Relaxed structures from a DFT study of gaseous SnF(OH)2; name: fluorodihydroxotin

They can include metastable forms and fragments. An ion may have rearranged or come apart. Learned potentials proposed many of the starting structures.

The neutral form of SnF(OH)2 (1 F, 2 H, 2 O and 1 Sn atoms, doublet), relaxed in ωB97X-D3(BJ):
6
pbc="F F F"
Sn -0.567 0.301 -0.144
F 0.683 1.774 -0.285
O -0.33 -0.454 1.646
H -0.262 0.217 2.333
O 0.086 -1.092 -1.352
H 0.389 -0.745 -2.198

The cation of SnF(OH)2 (1 F, 2 H, 2 O and 1 Sn atoms, charge +1, singlet), relaxed in ωB97X-D3(BJ):
6
pbc="F F F"
Sn 0.058 0.101 -0.014
F 0.979 1.704 -0.244
O -0.603 -0.344 1.684
H -0.429 0.295 2.394
O -0.188 -1.031 -1.488
H 0.184 -0.725 -2.331

The anion of SnF(OH)2 (1 F, 2 H, 2 O and 1 Sn atoms, charge -1, singlet), relaxed in ωB97X-D3(BJ):
6
pbc="F F F"
Sn -1.193 0.094 -0.109
F -0.168 1.778 -0.621
O -0.322 -0.152 1.721
H 0.61 -0.345 1.575
O 0.22 -1.008 -1.114
H 0.853 -0.366 -1.451
